Relaxed structures: Pa-3 MgSe2(100) on Fm-3m NaBr(100)

4 cells of MgSe2(100) on 9 of NaBr(100), with [001] along [011]; the film is strained by −3.0% and −3.0% in the plane and +2.2% along its normal. The learned potential PET-MAD placed the film on the substrate, for up to three pairs of terminations. DFT then relaxed up to 6 Å on each side of the interface, with the rest of the substrate held and the rest of the film rigid, and the same atoms of each slab alone.

The interface (63 Br, 48 Mg, 63 Na and 96 Se atoms), relaxed in r2SCAN+rVV10:
270
Lattice="12.4949 0 0 0 12.4949 0 0 0 53.76" pbc="T T F"
Br 2.084 2.077 7.405
Br 6.249 2.077 7.405
Br 10.414 2.077 7.405
Br 2.084 6.242 7.405
Br 6.249 6.242 7.405
Br 10.414 6.242 7.405
Br 2.084 10.407 7.405
Br 6.249 10.407 7.405
Br 10.414 10.407 7.405
Na 0.003 4.162 7.534
Na 4.168 4.162 7.534
Na 8.333 4.162 7.534
Na 0.003 8.327 7.534
Na 4.168 8.327 7.534
Na 8.333 8.327 7.534
Na 0.003 12.492 7.534
Na 4.168 12.492 7.534
Na 8.333 12.492 7.534
Na 2.091 2.085 10.396
Na 6.256 2.085 10.396
Na 10.421 2.085 10.396
Br 0 4.162 10.433
Br 4.165 4.162 10.433
Br 8.33 4.162 10.433
Na 2.091 6.25 10.396
Na 6.256 6.25 10.396
Na 10.421 6.25 10.396
Br 0 8.327 10.433
Br 4.165 8.327 10.433
Br 8.33 8.327 10.433
Na 2.091 10.415 10.396
Na 6.256 10.415 10.396
Na 10.421 10.415 10.396
Br 0 12.492 10.433
Br 4.165 12.492 10.433
Br 8.33 12.492 10.433
Na 0 0 13.366
Na 4.165 0 13.366
Na 8.33 0 13.366
Br 2.083 2.083 13.366
Br 6.247 2.083 13.366
Br 10.412 2.083 13.366
Na 0 4.165 13.366
Na 4.165 4.165 13.366
Na 8.33 4.165 13.366
Br 2.083 6.247 13.366
Br 6.247 6.247 13.366
Br 10.412 6.247 13.366
Na 0 8.33 13.366
Na 4.165 8.33 13.366
Na 8.33 8.33 13.366
Br 2.083 10.412 13.366
Br 6.247 10.412 13.366
Br 10.412 10.412 13.366
Br 0 0 16.311
Br 4.165 0 16.311
Br 8.33 0 16.311
Na 2.083 2.083 16.311
Na 6.247 2.083 16.311
Na 10.412 2.083 16.311
Br 0 4.165 16.311
Br 4.165 4.165 16.311
Br 8.33 4.165 16.311
Na 2.083 6.247 16.311
Na 6.247 6.247 16.311
Na 10.412 6.247 16.311
Br 0 8.33 16.311
Br 4.165 8.33 16.311
Br 8.33 8.33 16.311
Na 2.083 10.412 16.311
Na 6.247 10.412 16.311
Na 10.412 10.412 16.311
Na 0 0 19.256
Na 4.165 0 19.256
Na 8.33 0 19.256
Br 2.083 2.083 19.256
Br 6.247 2.083 19.256
Br 10.412 2.083 19.256
Na 0 4.165 19.256
Na 4.165 4.165 19.256
Na 8.33 4.165 19.256
Br 2.083 6.247 19.256
Br 6.247 6.247 19.256
Br 10.412 6.247 19.256
Na 0 8.33 19.256
Na 4.165 8.33 19.256
Na 8.33 8.33 19.256
Br 2.083 10.412 19.256
Br 6.247 10.412 19.256
Br 10.412 10.412 19.256
Na 10.427 6.275 22.117
Br 0.035 0.008 22.174
Br 8.315 0.021 22.159
Na 2.093 2.11 22.173
Na 6.244 2.096 22.187
Na 10.419 2.061 22.178
Br 4.183 4.176 22.162
Br 8.374 4.214 22.232
Br 12.454 4.206 22.224
Na 2.106 6.244 22.21
Br 4.17 8.359 22.224
Na 6.281 10.413 22.231
Na 10.412 10.436 22.173
Br 4.16 12.473 22.168
Na 6.234 6.254 22.256
Br 8.356 8.29 22.252
Br 12.487 8.308 22.266
Na 2.068 10.408 22.274
Br 2.126 2.141 25.045
Br 10.405 10.477 24.992
Na 4.177 12.49 25.038
Na 0.033 0.039 25.129
Na 8.322 0.048 25.138
Br 6.218 2.103 25.071
Br 10.418 2.073 25.056
Na 8.344 4.156 25.138
Br 2.12 6.199 25.087
Na 4.191 4.175 25.165
Na 12.484 4.175 25.168
Br 6.259 6.224 25.212
Na 8.339 8.343 25.246
Na 4.179 8.377 25.168
Br 6.312 10.455 25.176
Na 0.053 8.354 25.274
Br 2.069 10.456 25.355
Br 10.503 6.346 26.094
Se 1.458 1.353 28.233
Se 4.686 3.286 28.202
Se 7.877 1.414 28.308
Se 1.529 7.718 28.324
Se 4.679 9.526 28.325
Se 10.945 3.226 28.355
Se 7.813 7.777 28.379
Se 10.939 9.533 28.392
Mg 10.263 7.026 28.924
Mg 3.889 0.956 29.242
Mg 0.839 3.754 29.284
Mg 7.07 3.778 29.256
Mg 3.926 7.173 29.272
Mg 0.823 10.056 29.307
Mg 7.044 10.096 29.304
Mg 10.218 0.892 29.352
Se 6.402 0.165 29.701
Se 3.32 4.567 29.685
Se 9.558 4.578 29.732
Se 0.199 6.346 29.735
Se 6.414 6.373 29.682
Se 3.299 10.852 29.735
Se 0.195 0.111 29.831
Se 9.538 10.841 29.784
Se 9.527 7.671 31.601
Se 3.235 1.491 31.738
Se 6.367 3.235 31.732
Se 3.231 7.715 31.743
Se 9.486 1.481 31.786
Se 0.127 3.234 31.753
Se 0.11 9.478 31.763
Se 6.341 9.488 31.754
Mg 7.071 7.02 32.325
Mg 0.778 0.763 32.419
Mg 7.026 0.757 32.371
Mg 3.914 3.964 32.373
Mg 10.158 3.967 32.381
Mg 0.762 7 32.373
Mg 10.124 10.138 32.369
Mg 3.888 10.196 32.375
Se 4.587 0.132 33.123
Se 1.476 4.587 33.144
Se 7.706 4.591 33.13
Se 4.613 6.385 33.124
Se 10.814 6.39 33.122
Se 7.702 10.826 33.143
Se 10.824 0.097 33.154
Se 1.461 10.825 33.158
Se 1.451 1.46 34.985
Se 7.698 1.46 34.985
Se 4.567 3.245 34.987
Se 10.815 3.245 34.987
Se 1.451 7.708 34.985
Se 7.698 7.708 34.985
Se 4.567 9.493 34.987
Se 10.815 9.493 34.987
Mg 3.901 0.79 35.701
Mg 10.148 0.79 35.701
Mg 0.775 3.916 35.704
Mg 7.023 3.916 35.704
Mg 3.901 7.038 35.701
Mg 10.148 7.038 35.701
Mg 0.775 10.164 35.704
Mg 7.023 10.164 35.704
Se 0.109 0.126 36.41
Se 6.356 0.126 36.41
Se 3.232 4.584 36.414
Se 9.48 4.584 36.414
Se 0.109 6.373 36.41
Se 6.356 6.373 36.41
Se 3.232 10.832 36.414
Se 9.48 10.832 36.414
Se 3.236 1.463 38.276
Se 9.483 1.463 38.276
Se 0.109 3.246 38.28
Se 6.356 3.246 38.28
Se 3.236 7.71 38.276
Se 9.483 7.71 38.276
Se 0.109 9.493 38.28
Se 6.356 9.493 38.28
Mg 0.781 0.787 38.987
Mg 7.029 0.787 38.987
Mg 3.904 3.918 38.989
Mg 10.152 3.918 38.989
Mg 0.781 7.035 38.987
Mg 7.029 7.035 38.987
Mg 3.904 10.165 38.989
Mg 10.152 10.165 38.989
Se 4.57 0.125 39.704
Se 10.818 0.125 39.704
Se 1.451 4.58 39.705
Se 7.698 4.58 39.705
Se 4.57 6.373 39.704
Se 10.818 6.373 39.704
Se 1.451 10.827 39.705
Se 7.698 10.827 39.705
Se 1.451 1.46 41.567
Se 7.698 1.46 41.567
Se 4.567 3.245 41.569
Se 10.815 3.245 41.569
Se 1.451 7.708 41.567
Se 7.698 7.708 41.567
Se 4.567 9.493 41.569
Se 10.815 9.493 41.569
Mg 3.883 0.823 42.331
Mg 10.131 0.823 42.331
Mg 0.758 3.88 42.328
Mg 7.005 3.88 42.328
Mg 3.883 7.071 42.331
Mg 10.131 7.071 42.331
Mg 0.758 10.128 42.328
Mg 7.005 10.128 42.328
Se 0.093 0.1 42.939
Se 6.341 0.1 42.939
Se 3.213 4.602 42.947
Se 9.46 4.602 42.947
Se 0.093 6.348 42.939
Se 6.341 6.348 42.939
Se 3.213 10.849 42.947
Se 9.46 10.849 42.947
Se 3.29 1.453 44.962
Se 9.538 1.453 44.962
Se 0.166 3.244 44.96
Se 6.413 3.244 44.96
Se 3.29 7.7 44.962
Se 9.538 7.7 44.962
Se 0.166 9.491 44.96
Se 6.413 9.491 44.96
Mg 0.788 0.663 45.405
Mg 7.035 0.663 45.405
Mg 3.91 4.036 45.41
Mg 10.157 4.036 45.41
Mg 0.788 6.911 45.405
Mg 7.035 6.911 45.405
Mg 3.91 10.283 45.41
Mg 10.157 10.283 45.41
Se 4.666 0.137 46.394
Se 10.913 0.137 46.394
Se 1.536 4.561 46.394
Se 7.784 4.561 46.394
Se 4.666 6.384 46.394
Se 10.913 6.384 46.394
Se 1.536 10.809 46.394
Se 7.784 10.809 46.394

The strained slab of Pa-3 MgSe2(100) alone (48 Mg and 96 Se atoms), relaxed in r2SCAN+rVV10:
144
Lattice="12.4949 0 0 0 12.4949 0 0 0 32" pbc="T T F"
Se 1.565 1.436 6.934
Se 7.813 1.434 6.934
Se 4.691 3.285 6.936
Se 10.938 3.283 6.934
Se 1.565 7.683 6.933
Se 7.813 7.681 6.935
Se 4.69 9.533 6.936
Se 10.938 9.531 6.935
Mg 3.949 0.935 7.921
Mg 10.197 0.934 7.921
Mg 0.826 3.785 7.923
Mg 7.074 3.783 7.924
Mg 3.949 7.182 7.921
Mg 10.197 7.181 7.921
Mg 0.826 10.032 7.923
Mg 7.073 10.031 7.923
Se 0.193 0.131 8.378
Se 6.439 0.13 8.379
Se 3.316 4.589 8.379
Se 9.565 4.587 8.378
Se 0.193 6.379 8.378
Se 6.439 6.377 8.379
Se 3.316 10.837 8.379
Se 9.564 10.835 8.379
Se 3.246 1.482 10.393
Se 9.494 1.482 10.393
Se 0.122 3.238 10.396
Se 6.37 3.238 10.396
Se 3.246 7.73 10.393
Se 9.494 7.73 10.393
Se 0.122 9.485 10.396
Se 6.37 9.485 10.396
Mg 0.785 0.762 11.013
Mg 7.033 0.762 11.013
Mg 3.908 3.958 11.015
Mg 10.155 3.958 11.015
Mg 0.785 7.009 11.013
Mg 7.033 7.009 11.013
Mg 3.908 10.205 11.015
Mg 10.155 10.205 11.015
Se 4.594 0.131 11.787
Se 10.841 0.131 11.787
Se 1.469 4.589 11.79
Se 7.717 4.589 11.79
Se 4.594 6.379 11.787
Se 10.841 6.378 11.787
Se 1.469 10.837 11.79
Se 7.716 10.837 11.79
Se 1.457 1.464 13.625
Se 7.704 1.464 13.625
Se 4.573 3.249 13.628
Se 10.821 3.249 13.628
Se 1.457 7.712 13.625
Se 7.704 7.712 13.625
Se 4.573 9.496 13.628
Se 10.821 9.496 13.628
Mg 3.907 0.794 14.341
Mg 10.154 0.794 14.341
Mg 0.781 3.92 14.344
Mg 7.029 3.92 14.344
Mg 3.907 7.042 14.341
Mg 10.154 7.042 14.341
Mg 0.781 10.168 14.344
Mg 7.029 10.168 14.344
Se 0.115 0.13 15.05
Se 6.362 0.13 15.05
Se 0.115 6.377 15.05
Se 6.362 6.377 15.05
Se 3.239 4.588 15.054
Se 9.486 4.588 15.054
Se 3.239 10.836 15.054
Se 9.486 10.836 15.054
Se 3.242 1.467 16.916
Se 9.49 1.467 16.916
Se 0.115 3.25 16.92
Se 6.362 3.25 16.92
Se 3.242 7.714 16.916
Se 9.49 7.714 16.916
Se 0.115 9.497 16.92
Se 6.362 9.497 16.92
Mg 0.788 0.791 17.627
Mg 7.035 0.791 17.627
Mg 3.91 3.922 17.63
Mg 10.158 3.922 17.63
Mg 0.788 7.039 17.627
Mg 7.035 7.039 17.627
Mg 3.91 10.169 17.63
Mg 10.158 10.169 17.63
Se 4.576 0.129 18.344
Se 10.824 0.129 18.344
Se 1.457 4.584 18.345
Se 7.704 4.584 18.345
Se 4.576 6.377 18.344
Se 10.824 6.377 18.344
Se 1.457 10.831 18.345
Se 7.704 10.831 18.345
Se 1.457 1.464 20.207
Se 7.704 1.464 20.207
Se 4.573 3.249 20.209
Se 10.821 3.249 20.209
Se 1.457 7.712 20.207
Se 7.704 7.712 20.207
Se 4.573 9.496 20.209
Se 10.821 9.496 20.209
Mg 3.89 0.827 20.971
Mg 10.137 0.827 20.971
Mg 0.764 3.884 20.969
Mg 7.011 3.884 20.969
Mg 3.89 7.075 20.971
Mg 10.137 7.075 20.971
Mg 0.764 10.132 20.969
Mg 7.011 10.132 20.969
Se 0.099 0.104 21.579
Se 6.347 0.104 21.579
Se 3.219 4.606 21.587
Se 9.466 4.606 21.587
Se 0.099 6.352 21.579
Se 6.347 6.352 21.579
Se 3.219 10.853 21.587
Se 9.466 10.853 21.587
Se 3.296 1.456 23.602
Se 9.544 1.456 23.602
Se 0.172 3.248 23.6
Se 6.419 3.248 23.6
Se 3.296 7.704 23.602
Se 9.544 7.704 23.602
Se 0.172 9.495 23.6
Se 6.419 9.495 23.6
Mg 0.794 0.667 24.045
Mg 7.041 0.667 24.045
Mg 0.794 6.914 24.045
Mg 7.041 6.914 24.045
Mg 3.916 4.04 24.05
Mg 10.163 4.04 24.05
Mg 3.916 10.287 24.05
Mg 10.163 10.287 24.05
Se 4.672 0.141 25.034
Se 10.92 0.141 25.034
Se 1.542 4.565 25.034
Se 7.79 4.565 25.034
Se 4.672 6.388 25.034
Se 10.92 6.388 25.034
Se 1.542 10.813 25.034
Se 7.79 10.813 25.034
